Relaxed structures: P-3m1 La2O3(01-11) on P21/c Bi2O3(010)

3 cells of La2O3(01-11) on 2 of Bi2O3(010), with [11-2-3] along [001]; the film is strained by +3.3% and −4.7% in the plane and +2.0% along its normal. The learned potential PET-MAD placed the film on the substrate, for up to three pairs of terminations. DFT then relaxed up to 6 Å on each side of the interface, with the rest of the substrate held and the rest of the film rigid, and the same atoms of each slab alone.

The interface (40 Bi, 42 La and 123 O atoms), relaxed in r2SCAN+rVV10:
205
Lattice="2.8711 6.8692 0 -8.8677 6.8692 0 0 0 56" pbc="T T F"
O -5.339 4.808 7.539
O 0.53 4.808 7.539
Bi -3.506 5.796 7.603
Bi 2.363 5.796 7.603
O -2.486 4.24 8.597
O -5.484 11.11 8.597
Bi -5.437 8.687 8.733
Bi 0.433 8.687 8.733
O -7.369 6.897 8.88
O -1.5 6.897 8.88
O -4.286 6.756 9.348
O 1.583 6.756 9.348
Bi -0.533 4.848 9.369
Bi -3.532 11.717 9.369
O -0.558 2.51 9.488
O -3.557 9.379 9.488
Bi -8.352 7.727 10.55
Bi -2.483 7.727 10.55
O -6.361 8.892 10.606
O -0.492 8.892 10.606
O -2.007 5.469 11.559
O -5.005 12.339 11.559
Bi -3.908 4.389 11.654
Bi -6.907 11.258 11.654
O -4.909 6.01 12.756
O 0.961 6.01 12.756
Bi -5.054 8.404 12.771
Bi 0.815 8.404 12.771
O 0.051 3.356 12.884
O -2.947 10.225 12.884
O -3.049 3.513 13.398
O -6.048 10.383 13.398
Bi -6.812 5.334 13.511
Bi -0.943 5.334 13.511
O -6.958 7.728 13.526
O -1.088 7.728 13.526
Bi 0.916 2.506 14.649
Bi -2.083 9.376 14.649
O -1.03 1.423 14.762
O -4.029 8.292 14.762
O -5.464 4.857 15.55
O 0.405 4.857 15.55
Bi -3.518 5.941 15.663
Bi 2.351 5.941 15.663
Bi -2.378 1.9 16.8
O -2.524 4.293 16.785
Bi -5.376 8.769 16.8
O -5.522 11.163 16.785
O -7.483 6.948 16.913
O -1.614 6.948 16.913
O -4.383 6.79 17.427
O 1.487 6.79 17.427
Bi -0.62 4.97 17.54
Bi -3.618 11.839 17.54
O -0.475 2.576 17.555
O -3.473 9.445 17.555
Bi -8.348 7.798 18.677
Bi -2.479 7.798 18.677
O -6.402 8.881 18.79
O -0.532 8.881 18.79
O -1.968 5.447 19.578
O -4.966 12.316 19.578
Bi -3.914 4.363 19.692
Bi -6.912 11.232 19.692
O -4.909 6.01 20.814
O 0.961 6.01 20.814
Bi -5.054 8.404 20.829
Bi 0.815 8.404 20.829
O 0.051 3.356 20.942
O -2.947 10.225 20.942
O -3.049 3.513 21.456
Bi -6.816 5.313 21.547
O -1.118 7.727 21.496
O -6.048 10.383 21.456
Bi -0.945 5.331 21.557
O -6.963 7.735 21.572
Bi 0.893 2.496 22.685
Bi -2.061 9.305 22.683
O -1.065 1.493 22.834
O -4.005 8.259 22.796
Bi 2.328 6.058 23.65
O -5.483 4.798 23.681
O 0.385 4.82 23.654
Bi -3.509 5.953 23.709
O -1.524 7.039 24.686
O -5.503 11.249 24.731
O -7.611 7.016 24.787
Bi -5.509 8.816 24.856
O -2.499 4.483 25.056
Bi -2.448 2.252 25.243
O -4.531 6.85 25.316
O 1.393 6.845 25.41
Bi -3.641 11.894 25.492
Bi -0.468 5.368 25.552
O -3.566 9.525 25.602
O -0.68 2.538 26.476
Bi -2.616 7.923 26.613
Bi -8.421 7.642 26.755
O -6.5 8.594 26.794
O -0.776 9.036 27.04
O -0.858 6.211 28.258
O -3.592 8.568 28.559
O -6.56 11.075 28.633
La 0.074 4.21 29.115
La -5.85 8.928 29.147
La 0.455 8.051 29.181
O 0.371 1.526 29.337
La -2.963 6.312 29.413
O -2.697 3.81 29.736
O -5.464 5.897 29.705
La -2.307 10.28 29.776
La -5.319 12.643 29.808
O 1.269 6.172 30.301
O -1.474 8.113 30.391
O -4.52 10.531 30.432
O -0.156 3.877 31.405
O -6.16 8.422 31.495
O -3.14 6.133 31.635
La 0.5 1.787 32.248
La -5.381 6.348 32.245
La -2.384 3.966 32.263
O -2.163 10.466 32.349
O -5.188 12.831 32.315
La 1.091 5.634 32.623
La -1.795 7.86 32.728
O 0.797 8.268 32.696
La -4.827 10.134 32.704
O -1.06 5.752 33.448
O -4.038 8.092 33.447
O -7.028 10.394 33.426
O 0.277 1.379 34.569
O -2.679 3.668 34.569
O -5.635 5.958 34.569
La -1.948 1.574 35.308
La -4.904 3.864 35.308
La -7.86 6.154 35.308
O 1.259 5.771 35.53
O -1.697 8.061 35.53
O -4.653 10.351 35.53
La -1.363 5.391 35.743
La -4.319 7.681 35.743
La -7.275 9.971 35.743
O -0.629 3.3 36.486
O -3.585 5.59 36.486
O -6.541 7.88 36.486
O 0.634 8.029 37.594
O -2.322 10.319 37.594
O -5.277 12.608 37.594
La 1.365 5.935 38.332
La -1.591 8.225 38.332
La -4.546 10.515 38.332
O -1.255 5.553 38.555
O -4.211 7.843 38.555
O -7.167 10.132 38.555
La -0.921 2.883 38.767
La -3.877 5.173 38.767
La -6.833 7.463 38.767
O -0.187 0.792 39.511
O -3.143 3.082 39.511
O -6.099 5.371 39.511
O 1.076 5.521 40.619
O -1.88 7.81 40.619
O -4.835 10.1 40.619
La -1.149 5.716 41.357
La -4.104 8.006 41.357
La -7.06 10.296 41.357
O -0.813 3.044 41.579
O -3.769 5.334 41.579
O -6.725 7.624 41.579
La -0.479 0.375 41.792
La -3.435 2.664 41.792
La -6.391 4.954 41.792
O 0.17 7.442 42.535
O -2.786 9.732 42.535
O -5.742 12.022 42.535
O -1.412 5.333 43.64
O -4.368 7.623 43.64
O -7.324 9.913 43.64
La -0.66 3.25 44.358
La -3.616 5.54 44.358
La -6.572 7.83 44.358
O -0.323 0.585 44.713
O -3.278 2.874 44.713
O -6.234 5.164 44.713
La -0.081 7.072 44.867
La -3.037 9.361 44.867
La -5.992 11.651 44.867
O 0.641 4.949 45.562
O -2.315 7.239 45.562
O -5.271 9.529 45.562
O -0.898 2.898 46.627
O -3.854 5.187 46.627
O -6.81 7.477 46.627
La -0.143 0.821 47.335
La -3.099 3.11 47.335
La -6.054 5.4 47.335
O 0.174 7.421 47.412
O -2.781 9.711 47.412
O -5.737 12 47.412
La 0.39 4.566 47.842
La -2.566 6.856 47.842
La -5.521 9.146 47.842
O -1.805 4.788 48.496
O -4.76 7.078 48.496
O -7.716 9.368 48.496

The strained slab of P-3m1 La2O3(01-11) alone (42 La and 63 O atoms), relaxed in r2SCAN+rVV10:
105
Lattice="2.8711 6.8692 0 -8.8677 6.8692 0 0 0 33.6" pbc="T T F"
O -0.666 6.388 6.811
O -3.622 8.677 6.81
O -6.579 10.966 6.811
La 0.104 4.334 7.491
La -2.851 6.624 7.491
La -5.807 8.912 7.492
O 0.317 1.458 7.907
O -2.639 3.749 7.906
O -5.595 6.04 7.906
La 0.64 8.079 7.978
La -2.316 10.368 7.976
La -5.272 12.657 7.978
O 1.391 5.998 8.693
O -1.564 8.289 8.692
O -4.519 10.577 8.693
O -0.162 3.925 9.768
O -3.117 6.215 9.768
O -6.073 8.505 9.768
La 0.565 1.809 10.476
La -2.391 4.099 10.476
La -5.347 6.388 10.476
O 0.805 8.292 10.63
O -2.15 10.582 10.632
O -5.106 12.872 10.63
La 1.147 5.634 10.975
La -1.809 7.924 10.975
La -4.765 10.213 10.975
O -1.054 5.844 11.711
O -4.01 8.134 11.711
O -6.966 10.424 11.711
O 0.305 1.425 12.82
O -2.651 3.715 12.82
O -5.607 6.005 12.82
La -1.92 1.621 13.558
La -4.876 3.911 13.558
La -7.832 6.201 13.558
O 1.287 5.818 13.781
O -1.669 8.108 13.781
O -4.625 10.398 13.781
La -1.335 5.438 13.993
La -4.291 7.728 13.993
La -7.247 10.018 13.993
O -0.601 3.347 14.736
O -3.557 5.637 14.736
O -6.513 7.927 14.736
O 0.662 8.076 15.844
O -2.294 10.366 15.844
O -5.25 12.655 15.844
La 1.393 5.982 16.583
La -1.563 8.272 16.583
La -4.519 10.562 16.583
O -1.227 5.6 16.805
O -4.183 7.889 16.805
O -7.139 10.179 16.805
La -0.893 2.93 17.018
La -3.849 5.22 17.018
La -6.805 7.509 17.018
O -0.159 0.839 17.761
O -3.115 3.128 17.761
O -6.071 5.418 17.761
O 1.104 5.567 18.869
O -1.852 7.857 18.869
O -4.808 10.147 18.869
La -1.121 5.763 19.608
La -4.077 8.053 19.608
La -7.033 10.343 19.608
O -0.785 3.091 19.83
O -3.741 5.381 19.83
O -6.697 7.671 19.83
La -0.451 0.421 20.043
La -3.407 2.711 20.043
La -6.363 5.001 20.043
O 0.198 7.489 20.786
O -2.758 9.779 20.786
O -5.714 12.069 20.786
O -1.385 5.38 21.89
O -4.34 7.67 21.89
O -7.296 9.96 21.89
La -0.632 3.297 22.608
La -3.588 5.587 22.608
La -6.544 7.877 22.608
O -0.295 0.632 22.963
O -3.251 2.921 22.963
O -6.207 5.211 22.963
La -0.053 7.119 23.118
La -3.009 9.408 23.118
La -5.965 11.698 23.118
O 0.669 4.996 23.812
O -2.287 7.286 23.812
O -5.243 9.576 23.812
O -0.871 2.944 24.877
O -3.827 5.234 24.877
O -6.782 7.524 24.877
La -0.115 0.868 25.585
La -3.071 3.157 25.585
La -6.027 5.447 25.585
O 0.202 7.468 25.663
O -2.754 9.758 25.663
O -5.71 12.047 25.663
La 0.418 4.613 26.093
La -2.538 6.903 26.093
La -5.494 9.193 26.093
O -1.777 4.835 26.746
O -4.733 7.125 26.746
O -7.689 9.415 26.746
